Relaxed surfaces of TiV2O7 (Pa-3)

Miller indices refer to the conventional cell with roughly a = 8.6 Å. A slab's termination, or an adsorbate's site, needn't be the most stable one. Unless it was free, the lattice is the bulk crystal's, which may come from another functional.

A (100) slab (56 O, 8 Ti and 16 V atoms), relaxed in r2SCAN:
80
Lattice="8.5667 0 0 0 8.5667 0 0 0 32.8042" pbc="T T F"
O 3.417 0.775 7.53
O 0.866 5.059 7.53
V 3.357 1.303 9.007
O 3.814 3.013 9.043
V 0.927 5.587 9.007
O 0.47 7.296 9.043
O 1.756 1.062 9.648
O 2.527 5.345 9.648
O 4.473 0.322 10.032
O 8.377 4.606 10.032
Ti 0.252 0.124 10.196
Ti 4.032 4.407 10.196
O 7.885 1.826 10.281
O 4.965 6.109 10.281
O 5.862 3.662 10.607
O 6.988 7.945 10.607
V 7.478 3.372 10.853
V 5.372 7.655 10.853
O 3.396 3.804 11.803
O 0.888 8.088 11.803
O 7.808 3.481 12.553
O 5.042 7.764 12.553
O 3.757 1.47 13.345
O 0.526 5.753 13.345
V 3.258 3.072 13.36
V 1.026 7.355 13.36
O 1.658 3.163 13.805
O 2.625 7.446 13.805
Ti 8.493 4.054 14.184
Ti 4.357 8.338 14.184
O 4.233 4.008 14.478
O 0.051 8.291 14.478
O 5.956 0.602 14.808
O 6.894 4.885 14.808
O 8.012 2.431 15.121
O 4.838 6.714 15.121
V 7.55 0.823 15.366
V 5.3 5.107 15.366
O 3.392 0.446 15.825
O 0.891 4.729 15.825
O 7.675 0.446 16.979
O 5.175 4.729 16.979
V 3.267 0.823 17.439
V 1.016 5.107 17.439
O 3.729 2.431 17.683
O 0.555 6.714 17.683
O 1.673 0.602 17.996
O 2.611 4.885 17.996
O 8.516 4.008 18.326
O 4.334 8.291 18.326
Ti 4.209 4.054 18.62
Ti 0.074 8.338 18.62
O 5.942 3.163 19
O 6.908 7.446 19
V 7.541 3.072 19.444
V 5.309 7.355 19.444
O 8.041 1.47 19.46
O 4.809 5.753 19.46
O 3.525 3.481 20.251
O 0.758 7.764 20.251
O 7.679 3.804 21.001
O 5.171 8.088 21.001
V 3.195 3.372 21.951
V 1.088 7.655 21.951
O 1.579 3.662 22.197
O 2.704 7.945 22.197
O 3.602 1.826 22.523
O 0.682 6.109 22.523
Ti 4.535 0.124 22.609
Ti 8.315 4.407 22.609
O 0.189 0.322 22.772
O 4.094 4.606 22.772
O 6.039 1.062 23.156
O 6.811 5.345 23.156
V 7.64 1.303 23.797
O 8.097 3.013 23.761
V 5.21 5.587 23.797
O 4.753 7.296 23.761
O 7.7 0.775 25.275
O 5.15 5.059 25.275
